Relaxed structures: Fm-3m Cs2SnCl6(111) on Fm-3m GeTe(111)

2 cells of Cs2SnCl6(111) on 6 of GeTe(111), with [10-1] along [1-21]; the film is strained by +0.1% and +0.1% in the plane and +0.1% along its normal. The learned potential PET-MAD placed the film on the substrate, for up to three pairs of terminations. DFT then relaxed up to 6 Å on each side of the interface, with the rest of the substrate held and the rest of the film rigid, and the same atoms of each slab alone.

The interface (48 Cl, 16 Cs, 42 Ge, 8 Sn and 42 Te atoms), relaxed in r2SCAN+rVV10:
156
Lattice="0 7.2808 0 -12.6107 0 0 0 0 60.48" pbc="T T F"
Ge -10.495 6.057 6.632
Ge -6.291 6.057 6.632
Ge -2.088 6.057 6.632
Te -10.505 1.146 8.023
Te -6.301 1.146 8.023
Te -2.098 1.146 8.023
Te -12.596 4.823 8.004
Te -8.393 4.823 8.004
Te -4.189 4.823 8.004
Ge -12.603 0.042 9.557
Ge -8.399 0.042 9.557
Ge -4.196 0.042 9.557
Ge -10.504 3.708 10.075
Ge -6.301 3.708 10.075
Ge -2.097 3.708 10.075
Te -12.607 2.41 11.54
Te -8.403 2.41 11.54
Te -4.2 2.41 11.54
Te -10.508 6.015 11.625
Te -6.304 6.015 11.625
Te -2.101 6.015 11.625
Ge -10.509 1.214 13.307
Ge -6.305 1.214 13.307
Ge -2.102 1.214 13.307
Ge -8.407 4.854 13.307
Ge -4.204 4.854 13.307
Ge 0 4.854 13.307
Te -8.407 0 15.023
Te -4.204 0 15.023
Te 0 0 15.023
Te -10.509 3.64 15.023
Te -6.305 3.64 15.023
Te -2.102 3.64 15.023
Ge -8.407 2.427 16.739
Ge -4.204 2.427 16.739
Ge 0 2.427 16.739
Ge -10.509 6.067 16.739
Ge -6.305 6.067 16.739
Ge -2.102 6.067 16.739
Te -10.509 1.214 18.455
Te -6.305 1.214 18.455
Te -2.102 1.214 18.455
Te -8.407 4.854 18.455
Te -4.204 4.854 18.455
Te 0 4.854 18.455
Ge -8.407 0 20.171
Ge -4.204 0 20.171
Ge 0 0 20.171
Ge -10.509 3.64 20.171
Ge -6.305 3.64 20.171
Ge -2.102 3.64 20.171
Te -8.407 2.427 21.887
Te -4.204 2.427 21.887
Te 0 2.427 21.887
Te -10.509 6.067 21.887
Te -6.305 6.067 21.887
Te -2.102 6.067 21.887
Ge -10.509 1.214 23.603
Ge -6.305 1.214 23.603
Ge -2.102 1.214 23.603
Ge -8.407 4.854 23.603
Ge -4.204 4.854 23.603
Ge 0 4.854 23.603
Te -12.606 0.03 25.332
Te -8.408 0.045 25.349
Te -4.218 0.031 25.336
Te -10.507 3.682 25.29
Te -6.309 3.68 25.288
Te -2.107 3.665 25.285
Ge -10.503 6.028 26.809
Ge -6.315 6.019 26.811
Ge -2.097 6.038 26.787
Ge -12.604 2.384 27.27
Ge -8.413 2.38 27.337
Ge -4.223 2.382 27.272
Te -2.106 1.224 28.779
Te -4.218 4.927 28.774
Te -0.014 4.936 28.757
Te -10.513 1.255 28.862
Te -6.314 1.265 28.873
Te -8.406 4.936 28.859
Ge -2.106 3.632 29.973
Ge -10.544 3.662 30.161
Ge -6.288 3.66 30.18
Cs -8.434 0.067 32.755
Cl -5.219 1.853 33.028
Cl -11.598 1.99 33.046
Cl -8.534 3.701 32.961
Cl -5.231 5.617 33.028
Cl -2.221 0.088 33.146
Cl -11.577 5.463 33.05
Cs -2.158 3.743 33.461
Sn -10.527 3.72 34.417
Sn -4.282 0.091 34.451
Cl -6.329 0.094 35.801
Cl -9.511 1.971 35.799
Cl -9.495 5.461 35.797
Cs -0.029 0.085 35.986
Cl -3.329 1.791 35.975
Cl -12.462 3.728 35.954
Cs -6.37 3.726 35.955
Cl -3.336 5.669 35.977
Cs -4.254 0.082 38.939
Cs -10.56 3.723 38.939
Cl -10.657 0.078 39.011
Cl -1.053 1.822 39.012
Cl -7.356 1.99 39.011
Cl -4.352 3.718 39.011
Cl -7.358 5.462 39.012
Cl -1.05 5.631 39.011
Sn -0.051 0.085 40.426
Sn -6.356 3.725 40.426
Cl -2.052 0.087 41.842
Cl -11.66 1.819 41.841
Cl -5.353 1.99 41.842
Cl -8.357 3.727 41.842
Cl -5.355 5.46 41.841
Cl -11.659 5.63 41.842
Cs -8.459 0.085 41.915
Cs -2.154 3.726 41.915
Cs -0.051 0.082 44.887
Cs -6.356 3.723 44.887
Cl -6.454 0.078 44.96
Cl -9.46 1.822 44.96
Cl -3.152 1.99 44.959
Cl -0.148 3.718 44.96
Cl -3.155 5.462 44.96
Cl -9.457 5.631 44.959
Sn -8.458 0.085 46.374
Sn -2.152 3.725 46.374
Cl -10.459 0.087 47.79
Cl -7.457 1.819 47.789
Cl -1.15 1.99 47.79
Cl -4.154 3.727 47.79
Cl -1.151 5.46 47.789
Cl -7.455 5.63 47.79
Cs -4.255 0.085 47.863
Cs -10.561 3.726 47.863
Cs -8.455 0.086 50.833
Cs -2.15 3.726 50.833
Cl -2.259 0.086 50.932
Cl -5.255 1.813 50.93
Cl -11.557 1.994 50.936
Cl -8.564 3.727 50.932
Cl -11.56 5.454 50.93
Cl -5.252 5.634 50.936
Sn -4.256 0.086 52.366
Sn -10.561 3.726 52.366
Cl -6.261 0.083 53.766
Cs -0.05 0.082 53.779
Cl -3.252 1.827 53.765
Cl -9.553 1.988 53.763
Cl -12.566 3.724 53.766
Cs -6.355 3.723 53.779
Cl -9.557 5.467 53.765
Cl -3.248 5.628 53.763

The strained slab of Fm-3m Cs2SnCl6(111) alone (48 Cl, 16 Cs and 8 Sn atoms), relaxed in r2SCAN+rVV10:
72
Lattice="0 7.2808 0 -12.6107 0 0 0 0 34.56" pbc="T T F"
Cs -8.466 0.077 6.944
Cl -2.247 0.076 6.924
Cl -5.271 1.823 6.924
Cl -11.577 1.971 6.924
Cl -8.553 3.717 6.924
Cs -2.161 3.717 6.944
Cl -11.577 5.464 6.924
Cl -5.271 5.611 6.924
Sn -4.263 0.077 8.306
Sn -10.569 3.717 8.306
Cl -9.572 1.989 9.75
Cl -3.267 5.63 9.75
Cl -6.258 0.077 9.75
Cs -0.059 0.077 9.848
Cl -3.266 1.804 9.75
Cl -12.563 3.717 9.75
Cs -6.364 3.718 9.848
Cl -9.572 5.444 9.75
Cs -4.264 0.071 12.814
Cs -10.57 3.712 12.814
Cl -10.667 0.067 12.887
Cl -1.063 1.811 12.887
Cl -7.366 1.979 12.886
Cl -4.362 3.707 12.887
Cl -7.368 5.451 12.887
Cl -1.06 5.62 12.886
Sn -0.06 0.074 14.301
Sn -6.366 3.714 14.301
Cl -2.062 0.075 15.717
Cl -11.67 1.808 15.716
Cl -5.363 1.979 15.717
Cl -8.367 3.716 15.717
Cl -5.365 5.449 15.716
Cl -11.669 5.619 15.717
Cs -8.469 0.074 15.79
Cs -2.164 3.715 15.79
Cl -6.464 0.067 18.835
Cs -0.061 0.071 18.762
Cl -9.47 1.811 18.835
Cl -3.162 1.979 18.834
Cs -6.366 3.712 18.762
Cl -0.158 3.707 18.835
Cl -3.165 5.451 18.835
Cl -9.467 5.62 18.834
Sn -8.468 0.074 20.25
Sn -2.162 3.714 20.25
Cl -10.469 0.075 21.665
Cs -4.265 0.074 21.738
Cl -7.467 1.808 21.664
Cl -1.16 1.979 21.665
Cs -10.571 3.715 21.738
Cl -4.164 3.716 21.665
Cl -1.161 5.449 21.664
Cl -7.465 5.619 21.665
Cs -8.465 0.075 24.709
Cs -2.16 3.715 24.709
Cl -2.269 0.075 24.807
Cl -5.265 1.802 24.805
Cl -11.567 1.983 24.811
Cl -8.574 3.715 24.807
Cl -11.57 5.443 24.805
Cl -5.262 5.623 24.811
Sn -4.266 0.075 26.241
Sn -10.571 3.715 26.241
Cl -6.271 0.072 27.641
Cl -3.262 1.815 27.64
Cl -9.563 1.977 27.638
Cl -12.576 3.712 27.641
Cl -9.567 5.456 27.64
Cl -3.258 5.617 27.638
Cs -0.06 0.071 27.654
Cs -6.365 3.712 27.654
